Relaxed structures from a DFT study of Re on Ge's site in GeSi3 (P-4m2)

They can include metastable forms and reference structures, such as a clean host or a free molecule. Learned potentials proposed many of the starting structures, and made any amorphous part.

A periodic cell (Ge11ReSi36, charge +3), relaxed in r2SCAN:
48
Lattice="-3.8855 -7.7711 -5.4926 3.8855 -7.7711 5.4926 -7.7711 3.8855 5.4926" pbc="T T T"
Si -5.753 -5.927 -2.868
Si -5.771 -3.953 -1.505
Si -2.019 -3.973 -1.507
Si -5.844 -7.763 -1.379
Si -1.945 -7.757 -1.383
Si -1.9 -11.675 -1.315
Ge -3.881 -11.639 0
Ge -7.799 -7.74 -0.001
Ge -3.888 -7.747 -0.01
Ge -7.693 -3.899 -0.041
Ge -3.895 -3.896 -0.026
Si -0.002 -14.17 1.056
Si -3.85 -9.692 1.391
Si 0.027 -9.702 1.432
Si -7.767 -5.817 1.417
Si -3.888 -5.822 1.414
Si -0.017 -5.727 1.4
Si -3.886 -1.953 1.391
Si -7.757 -1.948 1.38
Si -0.027 -1.889 1.649
Si -9.78 -2.068 2.58
Si -1.924 -9.715 2.737
Si -5.801 -9.631 2.685
Si -5.827 -5.798 2.746
Si -1.952 -5.806 2.741
Si -5.831 -1.933 2.728
Si -9.641 -5.844 2.827
Si -2.038 -1.958 2.838
Si -1.944 -7.757 4.067
Si -5.812 -7.749 4.105
Si -5.823 -3.862 4.095
Si -1.953 -3.915 4.138
Si -5.822 0.02 4.075
Si -5.829 -11.467 4.184
Si 1.935 -7.594 4.225
Re -7.768 3.146 5.096
Ge -7.828 0.12 5.371
Ge -7.709 -7.921 5.541
Ge -3.872 -7.765 5.478
Ge -7.75 -3.853 5.49
Ge -3.899 -3.875 5.5
Ge -0.078 -7.736 5.551
Si -3.889 -5.813 6.913
Si -3.878 -1.924 6.899
Si -0.015 -5.766 6.96
Si -5.828 -1.868 8.202
Si -5.762 -5.827 8.314
Si -2.003 -5.781 8.294

A periodic cell (Ge11ReSi36, charge +3, atomic moments summing to 1.7 μB), relaxed in r2SCAN:
48
Lattice="-3.8855 -7.7711 -5.4926 3.8855 -7.7711 5.4926 -7.7711 3.8855 5.4926" pbc="T T T"
Re -3.884 -7.755 -5.467
Si -5.847 -5.833 -2.746
Si -1.942 -11.641 -1.391
Si -5.831 -7.771 -1.394
Si -1.932 -7.769 -1.395
Si -5.841 -3.891 -1.406
Si -1.956 -3.895 -1.396
Ge -3.876 -7.779 -0.033
Ge -7.781 -3.89 -0.003
Ge -3.895 -3.89 -0.02
Si -0.003 -13.557 1.419
Si -3.873 -9.708 1.423
Si 0.005 -9.7 1.419
Si -7.77 -5.839 1.415
Si -3.881 -5.829 1.422
Si 0.001 -5.83 1.415
Si -3.895 -1.953 1.414
Si -0.009 -1.962 1.406
Si -7.773 -1.943 1.405
Si -5.829 -9.7 2.725
Si -1.934 -9.713 2.737
Si -9.701 -5.829 2.734
Si -5.823 -5.834 2.727
Si -1.937 -5.834 2.733
Si -9.698 -1.947 2.732
Si -5.834 -1.95 2.723
Si -1.969 -1.944 2.743
Si -5.839 -11.661 4.067
Si -5.816 -7.766 4.09
Si -1.932 -7.775 4.09
Si 1.952 -7.773 4.088
Si -5.833 -3.884 4.098
Si -1.943 -3.882 4.102
Si -5.834 -0.014 4.081
Ge -3.872 -7.769 5.464
Ge 0.003 -7.767 5.499
Ge -7.757 -7.746 5.464
Ge -7.762 -3.883 5.485
Ge -3.889 -3.895 5.464
Ge 0.005 -3.885 5.474
Ge -7.771 -0.014 5.456
Ge -3.894 -0.01 5.455
Si -3.888 -5.839 6.902
Si -0.004 -5.822 6.912
Si -3.889 -1.932 6.903
Si -5.816 -5.849 8.226
Si -1.951 -5.848 8.22
Si -5.819 -1.923 8.226

A periodic cell (Ge11ReSi36, charge +1, atomic moments summing to 1.7 μB), relaxed in r2SCAN:
48
Lattice="-3.8855 -7.7711 -5.4926 3.8855 -7.7711 5.4926 -7.7711 3.8855 5.4926" pbc="T T T"
Re -3.887 -7.759 -5.439
Si -5.848 -5.833 -2.736
Si -1.95 -11.658 -1.408
Si -5.826 -7.774 -1.4
Si -1.948 -7.772 -1.401
Si -5.844 -3.881 -1.409
Si -1.972 -3.882 -1.405
Ge -3.88 -11.651 0
Ge -3.889 -7.765 0.002
Ge -7.784 -3.895 0.024
Ge -3.904 -3.889 0.011
Si -0.001 -13.54 1.42
Si -3.882 -9.715 1.394
Si -0.003 -9.7 1.412
Si -7.764 -5.845 1.401
Si -3.884 -5.832 1.4
Si 0 -5.835 1.408
Si -0.005 -1.982 1.412
Si -7.763 -1.936 1.391
Si -3.893 -1.948 1.398
Si -5.834 -9.693 2.729
Si -1.947 -9.717 2.744
Si -9.695 -5.824 2.748
Si -5.822 -5.828 2.741
Si -1.942 -5.825 2.744
Si -5.83 -1.954 2.739
Si -9.691 -1.947 2.744
Si -1.97 -1.946 2.758
Si -5.865 -11.661 4.083
Si -5.802 -7.769 4.072
Si -1.926 -7.773 4.07
Si 1.965 -7.769 4.087
Si -5.821 -3.891 4.083
Si -1.937 -3.895 4.091
Si -5.819 -0.012 4.071
Ge -7.756 -7.746 5.446
Ge -7.773 -0.015 5.443
Ge -3.865 -7.776 5.482
Ge -0.001 -7.772 5.514
Ge -7.764 -3.881 5.476
Ge -3.884 -3.89 5.488
Ge -3.888 -0.001 5.484
Si -3.882 -5.836 6.875
Si -0.004 -5.814 6.89
Si -3.882 -1.945 6.872
Si -5.814 -5.852 8.222
Si -1.953 -5.855 8.223
Si -5.812 -1.915 8.221

A periodic cell (Ge11ReSi36, charge -1), relaxed in r2SCAN:
48
Lattice="-3.8855 -7.7711 -5.4926 3.8855 -7.7711 5.4926 -7.7711 3.8855 5.4926" pbc="T T T"
Si -1.954 -9.735 -2.76
Si -5.825 -5.838 -2.745
Si -1.934 -11.678 -1.421
Si -5.828 -7.782 -1.413
Si -1.937 -7.782 -1.434
Si -5.84 -3.901 -1.399
Si -1.941 -3.896 -1.418
Ge -3.872 -7.779 -0.017
Ge -0.011 -7.787 -0.004
Ge -7.794 -3.894 0.001
Ge -3.882 -3.89 -0.001
Si -0.003 -13.673 1.38
Si -3.88 -9.72 1.386
Si 0.003 -9.745 1.386
Si -7.776 -5.842 1.399
Si -3.88 -5.841 1.395
Si 0.006 -5.828 1.381
Si -3.878 -1.952 1.403
Si -7.774 -1.95 1.394
Si -0.002 -1.88 1.36
Si -5.821 -9.731 2.738
Si -1.937 -9.735 2.742
Si -5.829 -5.843 2.74
Si -1.931 -5.839 2.741
Si -5.83 -1.956 2.737
Si -1.931 -1.962 2.747
Si -9.717 -1.945 2.73
Si -5.896 -11.668 4.119
Si -5.822 -7.791 4.068
Si -1.925 -7.79 4.078
Si 1.993 -7.795 4.099
Si -5.831 -3.898 4.082
Si -1.945 -3.903 4.093
Si -5.828 -0.01 4.067
Ge -7.764 -7.822 5.475
Ge -3.876 -7.786 5.478
Ge 0.023 -7.787 5.491
Re 3.869 -7.768 5.479
Ge -3.888 -3.904 5.5
Ge 0.014 -3.902 5.489
Ge -7.771 0.023 5.471
Ge -3.887 -0.01 5.484
Si -3.887 -5.854 6.891
Si -0.001 -5.844 6.893
Si -3.887 -1.949 6.888
Si -5.831 -5.859 8.226
Si -1.944 -5.836 8.234
Si -5.83 -1.952 8.226

A periodic cell (Ge11ReSi36, charge -3), relaxed in r2SCAN:
48
Lattice="-3.8855 -7.7711 -5.4926 3.8855 -7.7711 5.4926 -7.7711 3.8855 5.4926" pbc="T T T"
Si -1.957 -9.734 -2.724
Si -5.773 -5.813 -2.724
Si -1.948 -5.791 -2.724
Si -1.931 -11.71 -1.438
Si -5.838 -7.76 -1.393
Si -1.932 -7.766 -1.432
Si -5.848 -3.881 -1.373
Si -1.938 -3.828 -1.425
Ge -0.013 -11.802 -0.003
Ge -3.858 -11.68 0.008
Ge -7.782 -7.755 -0.001
Ge -3.872 -7.769 0.002
Ge -0.024 -7.77 -0.007
Ge -7.838 -3.872 -0.013
Ge -3.874 -3.864 0.011
Ge -0.024 -3.747 0.011
Si -0.034 -9.787 1.296
Si -0.044 -5.762 1.299
Si 0.048 -13.808 1.392
Si -3.897 -9.723 1.405
Si -7.791 -5.81 1.407
Si -3.879 -5.825 1.404
Si -7.779 -1.948 1.407
Si -3.842 -1.927 1.419
Si 0.046 -1.73 1.39
Si -1.926 -9.734 2.74
Si -5.839 -5.841 2.743
Si -1.923 -5.829 2.748
Si -5.817 -1.923 2.74
Si -5.845 -9.773 2.765
Si -1.886 -1.947 2.773
Si 1.88 -7.772 3.815
Si -5.842 -7.802 4.065
Si -1.901 -7.787 4.087
Si -5.837 -3.884 4.077
Si -1.939 -3.895 4.103
Si -5.851 0.021 4.078
Si -6.054 -11.662 4.244
Re 3.604 -7.769 5.396
Ge -3.874 -7.784 5.469
Ge 0.087 -7.768 5.486
Ge -3.893 -3.899 5.497
Si -3.883 -5.852 6.887
Si 0.021 -5.839 6.926
Si -3.895 -1.933 6.877
Si -5.891 -5.869 8.131
Si -5.896 -1.908 8.129
Si -1.943 -5.783 8.264

A periodic cell (Ge11ReSi36, charge -2, atomic moments summing to 0.4 μB), relaxed in r2SCAN:
48
Lattice="-3.8855 -7.7711 -5.4926 3.8855 -7.7711 5.4926 -7.7711 3.8855 5.4926" pbc="T T T"
Si -1.956 -9.745 -2.732
Si -5.832 -5.825 -2.73
Si -1.952 -5.805 -2.736
Si -1.92 -11.701 -1.421
Si -5.827 -7.774 -1.414
Si -1.927 -7.772 -1.434
Si -5.868 -3.882 -1.387
Si -1.941 -3.866 -1.404
Ge -3.865 -7.764 -0.021
Ge -0.01 -7.787 0
Re -11.633 -3.889 0.005
Ge -7.836 -3.886 0.003
Ge -3.893 -3.879 0.003
Ge 0 -3.826 0.002
Si -0.008 -13.708 1.425
Si 0.007 -9.758 1.375
Si -3.873 -9.72 1.366
Si -7.793 -5.835 1.401
Si -3.883 -5.834 1.394
Si 0.004 -5.819 1.371
Si -7.793 -1.951 1.401
Si -3.878 -1.943 1.405
Si -0.01 -1.853 1.413
Si -5.814 -9.737 2.706
Si -1.935 -9.732 2.738
Si -5.839 -5.853 2.738
Si -1.933 -5.85 2.74
Si -5.838 -1.942 2.736
Si -1.94 -1.964 2.767
Si -5.913 -11.669 4.064
Si -5.824 -7.807 4.063
Si -1.904 -7.795 4.076
Si 2.058 -7.795 4.102
Si -5.841 -3.899 4.07
Si -1.957 -3.92 4.091
Si -5.836 0.007 4.064
Ge -7.757 -7.862 5.494
Ge -3.868 -7.794 5.468
Ge 0.07 -7.802 5.465
Ge -3.901 -3.915 5.495
Ge 0.015 -3.914 5.48
Ge -3.89 -0.005 5.483
Si -3.896 -5.863 6.882
Si 0.012 -5.862 6.875
Si -3.893 -1.952 6.874
Si -5.835 -5.839 8.222
Si -1.934 -5.833 8.202
Si -5.832 -1.972 8.219

A periodic cell (Ge11ReSi36, atomic moments summing to 0.8 μB), relaxed in r2SCAN:
48
Lattice="-3.8855 -7.7711 -5.4926 3.8855 -7.7711 5.4926 -7.7711 3.8855 5.4926" pbc="T T T"
Re -3.885 -7.767 -5.479
Si -5.834 -5.827 -2.743
Si -1.942 -11.662 -1.408
Si -5.829 -7.768 -1.404
Si -1.941 -7.774 -1.407
Si -5.833 -3.882 -1.406
Si -1.948 -3.887 -1.412
Ge -3.881 -11.656 -0.001
Ge -3.884 -7.765 -0.003
Ge -0.002 -7.768 -0.001
Ge -7.776 -3.891 0.006
Ge -3.886 -3.881 -0.001
Si 0.006 -13.612 1.403
Si -3.883 -9.714 1.395
Si -0.002 -9.71 1.403
Si -7.766 -5.835 1.4
Si -3.883 -5.825 1.396
Si 0 -5.828 1.401
Si -7.763 -1.942 1.391
Si -3.89 -1.939 1.392
Si -0.004 -1.928 1.397
Si -5.833 -9.696 2.736
Si -1.944 -9.714 2.748
Si -9.706 -5.83 2.745
Si -5.825 -5.827 2.744
Si -1.942 -5.827 2.745
Si -9.695 -1.949 2.74
Si -5.828 -1.948 2.741
Si -1.96 -1.94 2.75
Si -5.862 -11.653 4.096
Si -5.824 -7.768 4.079
Si -1.939 -7.772 4.083
Si 1.972 -7.783 4.094
Si -5.83 -3.886 4.086
Si -1.944 -3.888 4.088
Si -5.825 -0.006 4.074
Ge -7.766 -7.773 5.477
Ge -3.881 -7.775 5.484
Ge 0.004 -7.77 5.492
Ge -3.888 -3.89 5.496
Ge -7.771 0.002 5.468
Ge -3.888 0.001 5.487
Si -3.884 -5.838 6.885
Si -0.002 -5.825 6.891
Si -3.889 -1.941 6.884
Si -5.821 -5.853 8.227
Si -1.946 -5.841 8.231
Si -5.825 -1.931 8.234

A periodic cell (Ge11ReSi36, charge +2, atomic moments summing to 1.1 μB), relaxed in r2SCAN:
48
Lattice="-3.8855 -7.7711 -5.4926 3.8855 -7.7711 5.4926 -7.7711 3.8855 5.4926" pbc="T T T"
Si -5.835 -5.854 -2.762
Si -1.941 -11.675 -1.398
Si -5.823 -7.787 -1.41
Si -1.942 -7.786 -1.41
Si -5.835 -3.911 -1.419
Si -1.963 -3.907 -1.411
Ge -3.88 -7.793 -0.024
Ge -7.778 -3.903 0
Ge -3.895 -3.907 -0.014
Re 0.002 -0.03 0.003
Si -0.002 -13.619 1.396
Si -3.875 -9.731 1.403
Si 0 -9.743 1.398
Si -7.771 -5.854 1.4
Si -3.884 -5.85 1.405
Si 0.003 -5.844 1.389
Si -7.778 -1.955 1.394
Si -3.889 -1.968 1.401
Si -0.003 -1.993 1.413
Si -5.827 -9.712 2.728
Si -1.936 -9.733 2.736
Si -9.702 -5.847 2.74
Si -5.826 -5.84 2.731
Si -1.936 -5.84 2.726
Si -9.711 -1.964 2.724
Si -5.834 -1.957 2.722
Si -1.96 -1.962 2.74
Si -5.823 -11.657 4.068
Si -5.81 -7.782 4.082
Si -1.928 -7.787 4.071
Si 1.942 -7.793 4.068
Si -5.834 -3.894 4.086
Si -1.947 -3.902 4.092
Si -5.821 -0.018 4.069
Ge -7.774 -0.017 5.437
Ge -7.755 -7.8 5.461
Ge -3.865 -7.785 5.469
Ge 0.007 -7.788 5.498
Ge -7.772 -3.909 5.48
Ge -3.893 -3.904 5.475
Ge 0.001 -3.906 5.477
Ge -3.884 -0.018 5.463
Si -3.892 -5.85 6.886
Si 0.002 -5.84 6.899
Si -3.885 -1.952 6.888
Si -5.824 -5.866 8.221
Si -1.952 -5.852 8.216
Si -5.822 -1.941 8.22

A periodic cell (Ge23ReSi72, charge +1, atomic moments summing to 1.6 μB), relaxed in r2SCAN:
96
Lattice="7.7711 0 -10.9852 3.8855 11.6566 -5.4926 7.7711 3.8855 10.9852" pbc="T T T"
Si 9.719 7.771 -12.388
Si 9.713 11.657 -12.381
Si 13.605 11.658 -12.378
Ge 11.656 7.773 -10.984
Ge 11.659 11.656 -10.984
Si 7.773 1.942 -9.578
Si 7.774 5.826 -9.579
Si 11.66 5.827 -9.587
Si 7.777 9.715 -9.586
Si 11.657 9.714 -9.584
Si 15.537 13.604 -9.588
Si 9.734 1.937 -8.231
Si 9.719 5.828 -8.245
Si 9.715 9.708 -8.24
Si 13.6 9.716 -8.244
Si 13.601 13.598 -8.239
Si 5.833 3.886 -6.896
Si 9.71 3.892 -6.897
Si 5.839 7.761 -6.903
Si 9.714 7.766 -6.896
Si 13.601 7.774 -6.904
Si 5.828 11.656 -6.91
Si 9.713 11.658 -6.912
Si 13.59 11.655 -6.901
Ge 7.772 3.88 -5.494
Ge 11.662 3.883 -5.503
Ge 7.775 7.768 -5.494
Ge 11.663 7.774 -5.5
Ge 7.782 11.657 -5.478
Ge 11.648 11.658 -5.493
Ge 15.534 11.652 -5.499
Si 3.892 1.942 -4.093
Si 7.773 1.94 -4.091
Si 3.89 5.831 -4.088
Si 7.778 5.824 -4.097
Si 11.648 5.825 -4.102
Si 3.89 9.717 -4.083
Si 7.777 9.707 -4.093
Si 11.656 9.713 -4.097
Si 15.541 9.712 -4.096
Si 11.657 13.599 -4.093
Si 15.539 13.589 -4.095
Si 5.837 5.832 -2.754
Si 13.603 5.849 -2.765
Si 9.719 9.715 -2.751
Si 13.599 9.72 -2.756
Si 13.599 13.601 -2.751
Si 5.83 1.951 -2.748
Si 9.717 5.834 -2.748
Si 5.851 9.72 -2.736
Si 17.469 13.608 -2.742
Si 1.956 3.894 -1.41
Si 5.837 3.893 -1.407
Si 9.716 3.888 -1.415
Si 13.605 3.891 -1.415
Si 5.824 7.765 -1.402
Si 9.716 7.776 -1.406
Si 13.59 7.779 -1.413
Si 9.715 11.656 -1.411
Si 13.597 11.658 -1.411
Re 0.003 0.001 -0.003
Ge 3.894 3.887 -0.003
Ge 7.779 3.887 0.003
Ge 11.652 3.885 0.016
Ge 7.774 7.773 -0.006
Ge 11.656 7.774 -0.001
Ge 15.543 7.781 -0.03
Ge 7.782 11.656 0.003
Ge 11.656 11.654 -0.008
Ge 15.536 11.654 -0.01
Si 3.891 1.949 1.401
Si 7.768 5.83 1.397
Si 11.65 5.834 1.4
Si 7.771 9.711 1.398
Si 11.654 9.716 1.398
Si 11.655 13.596 1.389
Si 5.832 1.944 2.743
Si 5.829 5.832 2.742
Si 9.708 5.832 2.742
Si 9.713 9.713 2.74
Si 13.596 9.706 2.738
Si 9.72 13.584 2.733
Si 13.592 13.577 2.732
Si 13.578 5.821 2.752
Si 5.83 3.888 4.08
Si 9.708 3.887 4.08
Si 9.71 7.773 4.082
Si 9.704 11.653 4.083
Ge 7.769 3.886 5.487
Ge 11.648 3.886 5.487
Ge 7.77 7.773 5.486
Ge 11.649 7.773 5.484
Ge 11.658 11.651 5.465
Si 7.772 5.83 6.883
Si 9.709 5.85 8.226
Si 9.712 9.721 8.231

A periodic cell (Ge23ReSi72, charge -1), relaxed in r2SCAN:
96
Lattice="7.7711 0 -10.9852 3.8855 11.6566 -5.4926 7.7711 3.8855 10.9852" pbc="T T T"
Si 9.718 9.711 -13.738
Si 9.711 7.774 -12.392
Si 9.708 11.656 -12.4
Si 13.6 11.653 -12.399
Ge 7.771 3.885 -10.986
Ge 7.773 7.773 -10.988
Ge 11.656 7.766 -10.989
Ge 11.653 11.656 -10.996
Si 7.774 1.9 -9.617
Si 7.771 5.832 -9.587
Si 11.656 5.821 -9.585
Si 7.768 9.713 -9.587
Si 11.656 9.714 -9.589
Si 15.548 13.594 -9.586
Si 5.835 1.944 -8.246
Si 9.711 1.942 -8.245
Si 5.83 5.825 -8.243
Si 9.712 5.825 -8.241
Si 5.831 9.716 -8.238
Si 9.712 9.717 -8.244
Si 13.599 9.715 -8.242
Si 5.828 3.883 -6.901
Si 9.72 3.88 -6.895
Si 5.827 7.768 -6.906
Si 9.707 7.772 -6.903
Si 13.602 7.772 -6.899
Si 5.779 11.656 -6.87
Si 9.715 11.657 -6.896
Si 13.607 11.657 -6.895
Ge 3.89 0.002 -5.493
Ge 3.889 3.888 -5.498
Ge 7.772 3.884 -5.496
Ge 11.661 3.887 -5.49
Ge 3.89 7.775 -5.495
Ge 7.765 7.775 -5.496
Ge 11.652 7.772 -5.503
Re 3.889 11.655 -5.488
Ge 7.763 11.656 -5.499
Ge 11.661 11.655 -5.497
Ge 15.554 11.657 -5.494
Si 3.884 1.95 -4.096
Si 7.775 1.938 -4.093
Si 3.885 5.827 -4.095
Si 7.774 5.829 -4.093
Si 11.661 5.834 -4.093
Si 7.772 9.716 -4.09
Si 11.661 9.711 -4.093
Si 15.545 9.713 -4.091
Si 3.885 9.757 -4.125
Si 11.657 13.598 -4.091
Si 15.545 13.599 -4.089
Si 5.828 1.941 -2.752
Si 5.825 9.711 -2.755
Si 9.715 9.712 -2.751
Si 13.603 13.6 -2.75
Si 1.947 1.939 -2.748
Si 9.718 1.944 -2.748
Si 1.947 5.828 -2.746
Si 5.828 5.832 -2.75
Si 9.718 5.826 -2.747
Si 13.599 5.826 -2.745
Si 13.602 9.711 -2.747
Si 1.936 3.883 -1.412
Si 5.819 3.886 -1.408
Si 9.712 3.885 -1.399
Si 13.65 3.889 -1.371
Si 5.832 7.774 -1.405
Si 9.72 7.77 -1.403
Si 13.604 7.769 -1.408
Si 9.714 11.655 -1.407
Si 13.601 11.656 -1.407
Ge 3.877 3.878 -0.004
Ge 7.763 3.885 -0.004
Ge 11.665 3.882 -0.003
Ge 7.773 7.768 -0.001
Ge 11.664 7.765 0.001
Ge 7.766 11.654 -0.007
Ge 11.658 11.657 -0.002
Si 3.883 1.937 1.402
Si 7.774 5.825 1.404
Si 11.661 5.821 1.404
Si 7.774 9.712 1.4
Si 11.657 9.711 1.4
Si 11.657 13.592 1.408
Si 5.826 1.944 2.742
Si 5.828 5.827 2.745
Si 9.719 5.825 2.744
Si 9.715 9.716 2.747
Si 9.713 13.607 2.75
Si 5.835 3.884 4.092
Si 9.715 3.884 4.091
Si 9.716 7.769 4.084
Si 9.722 11.66 4.082
Ge 7.775 3.884 5.503
Ge 7.775 7.769 5.491
Si 7.772 5.832 6.9

A periodic cell (Ge23ReSi72, atomic moments summing to 0.8 μB), relaxed in r2SCAN:
96
Lattice="7.7711 0 -10.9852 3.8855 11.6566 -5.4926 7.7711 3.8855 10.9852" pbc="T T T"
Si 9.711 7.77 -12.39
Si 9.711 11.645 -12.389
Si 13.601 11.661 -12.39
Ge 7.775 3.886 -10.99
Ge 11.654 7.769 -10.988
Ge 11.656 11.654 -10.99
Si 7.762 1.916 -9.592
Si 7.775 5.83 -9.583
Si 11.659 5.824 -9.586
Si 7.77 9.716 -9.581
Si 11.654 9.712 -9.586
Si 15.54 13.596 -9.585
Si 9.721 1.945 -8.242
Si 9.717 5.829 -8.241
Si 9.713 9.714 -8.238
Si 13.598 9.713 -8.244
Si 13.601 13.595 -8.239
Si 5.833 3.878 -6.902
Si 9.718 3.888 -6.897
Si 5.83 7.756 -6.897
Si 9.713 7.769 -6.896
Si 13.601 7.771 -6.901
Si 5.804 11.639 -6.892
Si 9.722 11.66 -6.902
Si 13.603 11.652 -6.897
Ge 7.774 3.881 -5.496
Ge 11.662 3.883 -5.494
Ge 7.771 7.769 -5.493
Ge 11.66 7.771 -5.496
Ge 7.775 11.659 -5.498
Ge 11.661 11.657 -5.494
Ge 15.546 11.653 -5.495
Si 3.889 1.944 -4.09
Si 7.774 1.938 -4.092
Si 3.886 5.82 -4.094
Si 7.775 5.824 -4.094
Si 11.659 5.825 -4.09
Si 3.899 9.737 -4.104
Si 7.779 9.715 -4.097
Si 11.658 9.713 -4.094
Si 15.542 9.711 -4.092
Si 11.658 13.598 -4.091
Si 15.541 13.594 -4.094
Si 5.83 5.829 -2.753
Si 13.612 5.847 -2.753
Si 13.6 9.714 -2.75
Si 17.482 13.595 -2.754
Si 1.947 1.945 -2.745
Si 5.831 1.947 -2.749
Si 9.717 5.825 -2.746
Si 5.847 9.722 -2.747
Si 9.717 9.71 -2.749
Si 9.715 13.598 -2.749
Si 13.601 13.6 -2.75
Si 1.944 3.886 -1.408
Si 5.824 3.889 -1.406
Si 9.707 3.881 -1.406
Si 13.626 3.899 -1.397
Si 5.825 7.77 -1.408
Si 9.718 7.769 -1.404
Si 13.602 7.778 -1.402
Si 9.713 11.653 -1.408
Si 13.599 11.656 -1.409
Re 0.002 0 -0.003
Ge 3.883 3.881 -0.001
Ge 7.766 3.884 -0.001
Ge 11.656 3.878 -0.003
Ge 7.771 7.771 -0.005
Ge 11.66 7.769 0.001
Ge 7.772 11.654 -0.003
Ge 11.656 11.653 -0.006
Ge 15.538 11.658 -0.003
Si 3.889 1.939 1.401
Si 7.77 5.826 1.398
Si 11.65 5.821 1.395
Si 7.772 9.711 1.399
Si 11.657 9.712 1.401
Si 11.648 13.591 1.399
Si 5.829 5.827 2.744
Si 9.713 5.828 2.742
Si 13.581 5.812 2.746
Si 9.714 9.712 2.743
Si 13.602 9.705 2.74
Si 9.711 13.595 2.747
Si 13.588 13.575 2.74
Si 5.833 3.883 4.087
Si 9.713 3.885 4.086
Si 9.712 7.769 4.084
Si 9.715 11.652 4.085
Ge 7.774 3.882 5.495
Ge 11.655 3.887 5.492
Ge 7.771 7.769 5.49
Ge 11.656 7.765 5.483
Ge 11.657 11.652 5.487
Si 7.781 5.827 6.893
Si 9.715 9.713 8.235

A periodic cell (Ge11ReSi36, charge +1, net moment 2 μB), relaxed in HSE06:
48
Lattice="-3.8855 -7.7711 -5.4926 3.8855 -7.7711 5.4926 -7.7711 3.8855 5.4926" pbc="T T T"
Re -3.88 -7.76 -5.441
Si -5.852 -5.834 -2.738
Si -1.952 -11.656 -1.404
Si -5.825 -7.772 -1.399
Si -1.944 -7.769 -1.405
Si -5.849 -3.885 -1.403
Si -1.961 -3.882 -1.405
Ge -3.882 -7.769 0
Ge -7.795 -3.889 0.024
Ge -3.898 -3.887 0.001
Si -0.007 -13.557 1.42
Si -3.877 -9.714 1.395
Si 0.002 -9.716 1.404
Si -7.769 -5.839 1.401
Si -3.879 -5.829 1.394
Si 0.009 -5.825 1.401
Si -0.007 -1.973 1.41
Si -7.766 -1.935 1.398
Si -3.886 -1.949 1.395
Si -5.833 -9.699 2.73
Si -1.94 -9.719 2.747
Si -9.705 -5.823 2.746
Si -5.821 -5.83 2.738
Si -1.935 -5.825 2.74
Si -5.824 -1.951 2.739
Si -9.7 -1.946 2.741
Si -1.963 -1.943 2.757
Si -5.861 -11.656 4.078
Si -5.803 -7.772 4.072
Si -1.923 -7.772 4.075
Si 1.976 -7.77 4.092
Si -5.831 -3.892 4.081
Si -1.949 -3.894 4.092
Si -5.814 -0.006 4.067
Ge -7.758 -7.769 5.445
Ge -7.767 0.002 5.442
Ge -3.866 -7.779 5.482
Ge 0.012 -7.773 5.51
Ge -7.77 -3.885 5.487
Ge -3.893 -3.89 5.492
Ge -0.004 -3.881 5.492
Ge -3.887 0.001 5.488
Si -3.892 -5.839 6.875
Si -0.009 -5.818 6.89
Si -3.885 -1.943 6.877
Si -5.817 -5.849 8.23
Si -1.962 -5.844 8.224
Si -5.812 -1.919 8.23

A periodic cell (Ge11ReSi36, net moment 1 μB), relaxed in HSE06:
48
Lattice="-3.8855 -7.7711 -5.4926 3.8855 -7.7711 5.4926 -7.7711 3.8855 5.4926" pbc="T T T"
Re -3.891 -7.768 -5.484
Si -5.835 -5.825 -2.748
Si -1.941 -11.666 -1.403
Si -5.829 -7.763 -1.405
Si -1.941 -7.778 -1.412
Si -5.835 -3.885 -1.402
Si -1.945 -3.89 -1.406
Ge -3.885 -11.653 0.001
Ge -3.882 -7.767 -0.005
Ge -0.002 -7.771 0
Ge -7.784 -3.888 0.001
Ge -3.887 -3.886 0
Si 0.007 -13.628 1.405
Si -3.883 -9.709 1.397
Si 0.003 -9.721 1.399
Si -7.772 -5.831 1.398
Si -3.882 -5.83 1.397
Si 0.006 -5.821 1.392
Si -7.766 -1.943 1.391
Si -3.887 -1.94 1.389
Si -0.008 -1.914 1.398
Si -5.837 -9.698 2.738
Si -1.94 -9.715 2.748
Si -9.712 -5.838 2.744
Si -5.828 -5.831 2.743
Si -1.936 -5.823 2.741
Si -9.697 -1.95 2.741
Si -5.826 -1.943 2.739
Si -1.959 -1.934 2.75
Si -5.871 -11.643 4.098
Si -5.821 -7.771 4.084
Si -1.936 -7.769 4.081
Si 1.98 -7.79 4.095
Si -5.832 -3.886 4.082
Si -1.946 -3.885 4.089
Si -5.823 0.001 4.074
Ge -7.765 -7.794 5.48
Ge -3.877 -7.774 5.488
Ge 0.01 -7.769 5.489
Ge -3.89 -3.889 5.494
Ge -7.768 0.02 5.469
Ge -3.888 0.001 5.49
Si -3.882 -5.835 6.885
Si -0.005 -5.827 6.888
Si -3.892 -1.942 6.885
Si -5.818 -5.856 8.229
Si -1.946 -5.828 8.237
Si -5.826 -1.937 8.237

A periodic cell (Ge11ReSi36, charge -1), relaxed in HSE06:
48
Lattice="-3.8855 -7.7711 -5.4926 3.8855 -7.7711 5.4926 -7.7711 3.8855 5.4926" pbc="T T T"
Si -1.948 -9.734 -2.754
Si -5.823 -5.838 -2.745
Si -1.938 -11.678 -1.419
Si -5.833 -7.781 -1.409
Si -1.935 -7.781 -1.425
Si -5.837 -3.899 -1.4
Si -1.941 -3.892 -1.418
Ge -3.876 -7.778 -0.016
Ge -0.005 -7.783 -0.005
Ge -7.788 -3.896 -0.003
Ge -3.881 -3.891 -0.003
Re -0.005 -0.009 -0.003
Si 0 -13.664 1.376
Si -3.876 -9.721 1.38
Si 0.005 -9.739 1.383
Si -7.775 -5.839 1.396
Si -3.879 -5.84 1.392
Si 0.004 -5.83 1.383
Si -7.774 -1.955 1.392
Si -3.88 -1.951 1.396
Si -0.002 -1.9 1.372
Si -5.818 -9.73 2.731
Si -1.936 -9.732 2.739
Si -5.828 -5.845 2.74
Si -1.934 -5.843 2.743
Si -5.829 -1.953 2.737
Si -1.939 -1.962 2.749
Si -9.716 -1.945 2.733
Si -5.883 -11.669 4.109
Si -5.827 -7.793 4.071
Si -1.933 -7.791 4.085
Si 1.994 -7.787 4.105
Si -5.829 -3.899 4.08
Si -1.947 -3.904 4.093
Si -5.831 -0.008 4.072
Ge -7.769 -7.811 5.474
Ge -3.883 -7.787 5.482
Ge 0.019 -7.786 5.486
Ge -3.89 -3.906 5.499
Ge 0.009 -3.904 5.488
Ge -7.775 0.013 5.473
Ge -3.89 -0.009 5.487
Si -3.888 -5.853 6.889
Si 0.004 -5.846 6.887
Si -3.886 -1.951 6.884
Si -5.833 -5.849 8.228
Si -1.939 -5.838 8.228
Si -5.83 -1.953 8.224
